Relaxed point defects in ScWO4Cl (P4/nmm)

Each is one defect in a periodic cell, named by the atoms that it adds and removes. Nearby atoms may have rearranged, and its site needn't be the most stable one. Unless it was free, the lattice is the bulk crystal's, which may come from another functional.

F in place of one O atom (Cl8FO31Sc8W8, charge -1), loosely relaxed in r2SCAN:
56
Lattice="0 0 -10.2779 6.9923 6.9923 -5.139 6.9923 -6.9923 -5.139" pbc="T T T"
Cl 12.154 -1.716 -19.118
O 12.159 0.294 -16.477
O 10.225 -2 -16.355
W 8.737 -2.029 -15.391
W 12.208 1.731 -15.423
O 6.68 -4.979 -14.461
O 6.683 1.745 -14.354
O 10.792 1.728 -14.356
Sc 8.742 -4.9 -14.272
O 8.724 -0.461 -14.32
O 8.744 3.852 -14.293
Sc 8.736 1.484 -14.162
Cl 5.156 -1.772 -13.983
F 8.762 -2.877 -13.532
Cl 8.746 1.702 -11.669
Sc 5.208 -1.739 -11.519
Sc 5.244 5.234 -11.536
O 5.416 3.178 -11.408
O 5.234 -3.798 -11.297
O 7.275 -1.681 -11.313
O 10.204 -1.681 -11.312
O 5.185 0.317 -11.287
O 12.297 0.318 -11.284
O 7.298 5.295 -11.334
O 3.194 -1.749 -11.245
W 8.739 -1.718 -10.303
W 5.276 1.797 -10.304
W 1.749 -1.698 -10.182
O 6.67 -5.29 -9.263
O 8.737 -3.196 -9.315
O 1.749 -0.166 -9.27
O 3.812 2.009 -9.32
O 8.743 3.787 -9.289
O 8.738 -0.319 -9.199
O 6.685 1.739 -9.213
O 10.8 1.737 -9.209
Sc 8.742 1.736 -9.009
Cl 5.312 -1.708 -8.842
Cl 5.342 5.231 -8.841
Cl 1.74 1.616 -6.591
Cl 8.739 1.762 -6.549
Sc 5.245 -1.758 -6.398
Sc 5.279 5.254 -6.378
O 5.073 -3.812 -6.267
O 3.189 -1.695 -6.198
O 5.321 0.295 -6.192
O 5.247 3.194 -6.168
O 7.261 -1.987 -6.1
O 7.291 5.239 -6.098
W 5.214 -5.194 -5.163
W 1.749 -1.736 -5.158
W 5.268 1.736 -5.146
O 1.747 -0.331 -4.072
O 3.812 1.708 -4.127
Sc 1.745 1.738 -3.968
Cl 1.752 1.716 -1.523

F in place of one O atom (Cl8FO31Sc8W8, atomic moments summing to 0.9 μB), loosely relaxed in r2SCAN:
56
Lattice="0 0 -10.2779 6.9923 6.9923 -5.139 6.9923 -6.9923 -5.139" pbc="T T T"
Sc 12.199 -1.773 -16.655
O 10.191 -1.927 -16.489
O 12.222 0.292 -16.438
W 8.643 -1.772 -15.571
W 8.752 5.189 -15.47
W 12.225 1.723 -15.385
O 8.569 -0.361 -14.417
O 10.778 1.697 -14.357
O 6.648 1.794 -14.35
O 8.762 3.762 -14.419
O 6.74 -5.128 -14.348
Sc 8.706 1.632 -14.161
F 8.979 -3.14 -14.127
Cl 5.478 -1.824 -14.012
Cl 5.334 5.28 -13.974
Cl 8.75 1.711 -11.687
Sc 5.239 -1.77 -11.557
Sc 12.23 -1.727 -11.518
O 3.17 -1.799 -11.421
O 5.195 0.287 -11.355
O 5.245 -3.814 -11.273
O 10.181 -1.686 -11.297
O 12.332 0.337 -11.278
O 5.319 3.151 -11.319
O 7.276 -1.706 -11.249
O 7.29 5.278 -11.228
W 5.264 1.711 -10.289
W 8.746 -1.728 -10.248
O 1.751 -0.298 -9.356
O 8.748 -3.21 -9.268
O 6.706 1.673 -9.25
O 6.677 -5.271 -9.2
O 8.776 -0.326 -9.155
O 3.816 1.758 -9.248
O 10.828 1.772 -9.247
O 8.724 3.79 -9.191
Sc 1.784 1.694 -8.975
Sc 8.762 1.732 -9.012
Sc 8.719 -5.246 -8.935
Cl 5.031 -1.689 -8.875
Cl 5.227 5.226 -8.831
Cl 8.742 1.775 -6.561
Cl 8.687 -4.842 -6.477
Cl 1.768 1.649 -6.529
Sc 5.233 -1.7 -6.427
O 7.28 -1.536 -6.42
O 5.268 -3.767 -6.186
O 7.301 5.173 -6.215
O 3.186 -1.712 -6.06
O 5.184 0.343 -6.132
O 5.162 3.22 -6.127
W 5.295 -5.194 -5.124
W 5.192 1.778 -5.085
W 1.73 -1.726 -5.041
O 3.772 1.739 -4.008
O 1.736 -0.309 -3.947
